Relaxed crystal structures

Co2PdBi (P4/nmm), relaxed in r2SCAN+rVV10:
{"group": "P4/nmm", "origin": 2, "cell": {"a": 2.991, "c": 15.694}, "sites": [["Co", "2c", 0.25, 0.25, 0.0417], ["Co", "2c", 0.25, 0.25, 0.885], ["Pd", "2c", 0.25, 0.25, 0.2138], ["Bi", "2c", 0.25, 0.25, 0.3857]]}

Co2PdBi (P3), relaxed in r2SCAN+rVV10:
{"group": "P3", "cell": {"a": 4.248, "c": 25.919}, "sites": [["Co", "3d", 0.3387, 0.0008, 0], ["Co", "3d", 0.6676, -0.0005, 0.0764], ["Co", "1a", 0, 0, 0.1553], ["Co", "1b", "1/3", "2/3", 0.1555], ["Co", "1c", "2/3", "1/3", 0.1554], ["Co", "3d", 0.3325, 0.0035, 0.2316], ["Bi", "1b", "1/3", "2/3", 0.3223], ["Pd", "1a", 0, 0, 0.3735], ["Bi", "1c", "2/3", "1/3", 0.429], ["Pd", "1a", 0, 0, 0.4834], ["Bi", "1b", "1/3", "2/3", 0.5391], ["Pd", "1a", 0, 0, 0.5937], ["Bi", "1c", "2/3", "1/3", 0.649], ["Pd", "1a", 0, 0, 0.7041], ["Bi", "1b", "1/3", "2/3", 0.7592], ["Pd", "1a", 0, 0, 0.8127], ["Bi", "1c", "2/3", "1/3", 0.8725], ["Pd", "1a", 0, 0, 0.9189]]}

Co2PdBi (I4/mmm), relaxed in r2SCAN+rVV10:
{"group": "I4/mmm", "cell": {"a": 3.997, "c": 7.733}, "sites": [["Co", "4d", 0, 0.5, 0.25], ["Pd", "2a", 0, 0, 0], ["Bi", "2b", 0, 0, 0.5]]}

Co2PdBi (P3), relaxed in r2SCAN+rVV10:
{"group": "P3", "cell": {"a": 4.272, "c": 33.836}, "sites": [["Co", "3d", 0.333, 0.0043, 0], ["Co", "3d", 0.6661, -0.0007, 0.0592], ["Co", "1a", 0, 0, 0.1191], ["Co", "1b", "1/3", "2/3", 0.119], ["Co", "1c", "2/3", "1/3", 0.119], ["Co", "3d", 0.3344, 0.0006, 0.179], ["Co", "3d", 0.6693, 0.0012, 0.2376], ["Bi", "1b", "1/3", "2/3", 0.3062], ["Pd", "1a", 0, 0, 0.3448], ["Bi", "1c", "2/3", "1/3", 0.3876], ["Pd", "1a", 0, 0, 0.4288], ["Bi", "1b", "1/3", "2/3", 0.4711], ["Pd", "1a", 0, 0, 0.5129], ["Bi", "1c", "2/3", "1/3", 0.5546], ["Pd", "1a", 0, 0, 0.5967], ["Bi", "1b", "1/3", "2/3", 0.6384], ["Pd", "1a", 0, 0, 0.6805], ["Bi", "1c", "2/3", "1/3", 0.7226], ["Pd", "1a", 0, 0, 0.7645], ["Bi", "1b", "1/3", "2/3", 0.806], ["Pd", "1a", 0, 0, 0.8483], ["Bi", "1c", "2/3", "1/3", 0.8912], ["Pd", "1a", 0, 0, 0.9327], ["Co", "1b", "1/3", "2/3", 0.9455]]}

Co2PdBi (Pmc21), relaxed in r2SCAN+rVV10:
{"group": "Pmc2_1", "cell": {"a": 3.941, "b": 46.314, "c": 4.221}, "sites": [["Co", "2a", 0, 0.0135, 0.0003], ["Co", "2a", 0, 0.0404, 0.4999], ["Co", "2a", 0, 0.0676, -0.0013], ["Co", "2a", 0, 0.0945, 0.4971], ["Co", "2a", 0, 0.1221, -0.0063], ["Co", "2a", 0, 0.1474, 0.4919], ["Co", "2b", 0.5, 0.0135, 0.3469], ["Co", "2b", 0.5, 0.0405, 0.8477], ["Co", "2b", 0.5, 0.0675, 0.3492], ["Co", "2b", 0.5, 0.0948, 0.8512], ["Co", "2b", 0.5, 0.1226, 0.357], ["Co", "2b", 0.5, 0.1481, 0.8598], ["Pd", "2a", 0, 0.2567, 0.8752], ["Pd", "2a", 0, 0.2957, 0.3759], ["Pd", "2a", 0, 0.4803, 0.8722], ["Pd", "2b", 0.5, 0.1829, 0.3644], ["Pd", "2b", 0.5, 0.3686, 0.8718], ["Pd", "2b", 0.5, 0.4078, 0.3726], ["Bi", "2a", 0, 0.1952, 0.8957], ["Bi", "2a", 0, 0.3567, 0.372], ["Bi", "2a", 0, 0.4192, 0.8721], ["Bi", "2b", 0.5, 0.2452, 0.381], ["Bi", "2b", 0.5, 0.3073, 0.877], ["Bi", "2b", 0.5, 0.4688, 0.3721]]}
